Relaxed structures: CsNaPH

In CsNaPH, one Na atom in 9 was replaced by Mg or Ca. All runs used one cell of 36 atoms, in which the atoms and the lattice relaxed.

Mg substituting for Na in CsNaPH (P3m1), 1 in 9, spin-polarized, relaxed in r2SCAN:
{"group": "R3m", "cell": {"a": 15.123, "c": 15.0}, "sites": [["Cs", "9b", 0.1072, 0.5536, 0.5532], ["Cs", "9b", 0.1098, 0.2196, 0.2276], ["Cs", "9b", 0.1103, 0.2207, 0.5553], ["H", "9b", 0.2158, 0.1079, 0.1505], ["H", "9b", 0.2191, 0.1095, 0.814], ["H", "9b", 0.2206, 0.4413, 0.1516], ["Mg", "3a", 0, 0, 0.034], ["Na", "3a", 0, 0, 0.3893], ["Na", "3a", 0, 0, 0.7363], ["Na", "18c", 0.0012, 0.3298, 0.0536], ["P", "9b", 0.2023, 0.1012, 0.0551], ["P", "9b", 0.2206, 0.4412, 0.3848], ["P", "9b", 0.222, 0.4439, 0.0557]]}

Mg substituting for Na in CsNaPH (P3m1), 1 in 9, spin-polarized, relaxed in PBEsol:
{"group": "R3m", "cell": {"a": 15.027, "c": 14.521}, "sites": [["Cs", "9b", 0.1073, 0.5536, 0.5524], ["Cs", "9b", 0.11, 0.22, 0.2269], ["Cs", "9b", 0.1106, 0.2212, 0.5535], ["H", "9b", 0.2151, 0.1076, 0.1531], ["H", "9b", 0.2182, 0.1091, 0.8173], ["H", "9b", 0.2209, 0.4418, 0.1549], ["Mg", "3a", 0, 0, 0.036], ["Na", "3a", 0, 0, 0.3884], ["Na", "3a", 0, 0, 0.7327], ["Na", "18c", 0.001, 0.3297, 0.0527], ["P", "9b", 0.2022, 0.1011, 0.0533], ["P", "9b", 0.2207, 0.4414, 0.384], ["P", "9b", 0.2219, 0.4437, 0.0548]]}

Mg substituting for Na in CsNaPH (P3m1), 1 in 9, spin-polarized, relaxed in r2SCAN+D3(BJ):
{"group": "R3m", "cell": {"a": 15.02, "c": 14.726}, "sites": [["Cs", "9b", 0.1054, 0.5527, 0.5518], ["Cs", "9b", 0.1097, 0.2195, 0.2268], ["Cs", "9b", 0.1104, 0.2207, 0.5555], ["H", "9b", 0.2153, 0.1076, 0.1509], ["H", "9b", 0.2194, 0.1097, 0.8162], ["H", "9b", 0.2207, 0.4414, 0.1533], ["Mg", "3a", 0, 0, 0.0312], ["Na", "3a", 0, 0, 0.3893], ["Na", "3a", 0, 0, 0.7384], ["Na", "18c", 0.0011, 0.3298, 0.0529], ["P", "9b", 0.2028, 0.1014, 0.0537], ["P", "9b", 0.2205, 0.4411, 0.3853], ["P", "9b", 0.2219, 0.4438, 0.0557]]}

Ca substituting for Na in CsNaPH (P3m1), 1 in 9, spin-polarized, relaxed in r2SCAN:
{"group": "R3m", "cell": {"a": 15.232, "c": 15.093}, "sites": [["Ca", "3a", 0, 0, 0.0668], ["Cs", "9b", 0.1035, 0.5517, 0.5508], ["Cs", "9b", 0.1046, 0.5523, 0.9019], ["Cs", "9b", 0.1088, 0.2177, 0.5542], ["H", "9b", 0.1895, 0.0947, 0.1374], ["H", "9b", 0.2182, 0.1091, 0.8196], ["H", "9b", 0.219, 0.438, 0.1528], ["Na", "3a", 0, 0, 0.3715], ["Na", "3a", 0, 0, 0.7249], ["Na", "18c", 0.0007, 0.3303, 0.0554], ["P", "9b", 0.2162, 0.1081, 0.0441], ["P", "9b", 0.2215, 0.4429, 0.391], ["P", "9b", 0.2216, 0.4433, 0.0575]]}

Ca substituting for Na in CsNaPH (P3m1), 1 in 9, spin-polarized, relaxed in PBEsol:
{"group": "R3m", "cell": {"a": 15.12, "c": 14.614}, "sites": [["Ca", "3a", 0, 0, 0.3944], ["Cs", "9b", 0.1035, 0.5517, 0.883], ["Cs", "9b", 0.1044, 0.5522, 0.2342], ["Cs", "9b", 0.1092, 0.2183, 0.8874], ["H", "9b", 0.1862, 0.0931, 0.4734], ["H", "9b", 0.2183, 0.1091, 0.1558], ["H", "9b", 0.22, 0.4399, 0.4888], ["Na", "3a", 0, 0, 0.0587], ["Na", "3a", 0, 0, 0.7076], ["Na", "18c", 0.0009, 0.3303, 0.3883], ["P", "9b", 0.2153, 0.1077, 0.3763], ["P", "9b", 0.2213, 0.4425, 0.7231], ["P", "9b", 0.2219, 0.4438, 0.3893]]}

Ca substituting for Na in CsNaPH (P3m1), 1 in 9, spin-polarized, relaxed in r2SCAN+D3(BJ):
{"group": "R3m", "cell": {"a": 15.131, "c": 14.806}, "sites": [["Ca", "3a", 0, 0, 0.0667], ["Cs", "9b", 0.1028, 0.5514, 0.5506], ["Cs", "9b", 0.1042, 0.5521, 0.9001], ["Cs", "9b", 0.1086, 0.2172, 0.5543], ["H", "9b", 0.1912, 0.0956, 0.1393], ["H", "9b", 0.2187, 0.1093, 0.8216], ["H", "9b", 0.2196, 0.4391, 0.1537], ["Na", "3a", 0, 0, 0.3691], ["Na", "3a", 0, 0, 0.7257], ["Na", "18c", 0.0006, 0.3308, 0.0548], ["P", "9b", 0.2169, 0.1084, 0.044], ["P", "9b", 0.2215, 0.4431, 0.3912], ["P", "9b", 0.2216, 0.4433, 0.0566]]}
